Relaxed structures: P-3m1 CaI2(0001) on R-3m Ca2AsI(0001)

2 cells of CaI2(0001) on 2 of Ca2AsI(0001), with [11-20] along [11-20]; the film is strained by −2.2% and −2.2% in the plane and +2.0% along its normal. The learned potential PET-MAD placed the film on the substrate, for up to three pairs of terminations. DFT then relaxed up to 6 Å on each side of the interface, with the rest of the substrate held and the rest of the film rigid, and the same atoms of each slab alone.

The interface (6 As, 18 Ca and 18 I atoms), relaxed in r2SCAN+rVV10:
42
Lattice="-2.186 3.7862 0 -6.5579 -3.7862 0 0 0 56" pbc="T T F"
I -2.314 1.185 6.58
Ca -2.337 3.697 8.594
Ca -4.257 0.061 8.785
As -6.56 -1.265 10.013
As -4.376 2.517 10.272
Ca -6.616 1.226 11.538
Ca -2.135 1.288 11.621
I -4.372 0 13.83
I 0 0 13.83
Ca -6.558 -1.262 16.089
Ca -2.186 -1.262 16.089
As -4.372 -2.524 17.532
As -2.186 1.262 17.532
Ca -4.372 0 18.975
Ca 0 0 18.975
I -6.558 -1.262 21.234
I -2.186 -1.262 21.234
Ca -2.224 1.239 23.441
Ca -6.499 1.295 23.517
As -8.727 0.009 24.785
As -4.367 0.002 25.039
Ca -6.657 -1.321 26.25
Ca -4.222 2.608 26.43
I -2.041 1.339 28.419
I -6.239 -1.141 31.628
I -4.084 2.634 31.678
Ca -6.253 1.375 33.47
Ca -1.881 1.379 33.453
I -8.439 0.114 35.273
I -4.063 0.115 35.283
I -6.229 -1.157 38.722
I -4.043 2.63 38.722
Ca -6.228 1.37 40.547
Ca -1.856 1.37 40.547
I -8.413 0.109 42.372
I -4.041 0.109 42.372
I -6.231 -1.156 45.822
I -4.045 2.63 45.822
Ca -6.232 1.365 47.645
Ca -1.86 1.365 47.645
I -8.417 0.106 49.458
I -4.045 0.107 49.458

The strained slab of P-3m1 CaI2(0001) alone (6 Ca and 12 I atoms), relaxed in r2SCAN+rVV10:
18
Lattice="-2.186 3.7862 0 -6.5579 -3.7862 0 0 0 32" pbc="T T F"
I -6.207 -1.167 7.081
I -4.021 2.618 7.082
Ca -6.205 1.353 8.896
Ca -1.835 1.357 8.895
I -8.393 0.097 10.715
I -4.021 0.099 10.714
I -6.213 -1.165 14.183
I -4.027 2.621 14.183
Ca -6.211 1.361 16.008
Ca -1.839 1.361 16.008
I -8.397 0.1 17.833
I -4.025 0.1 17.833
I -6.215 -1.165 21.283
I -4.029 2.621 21.283
Ca -6.216 1.356 23.106
Ca -1.844 1.356 23.106
I -8.401 0.098 24.919
I -4.029 0.098 24.919
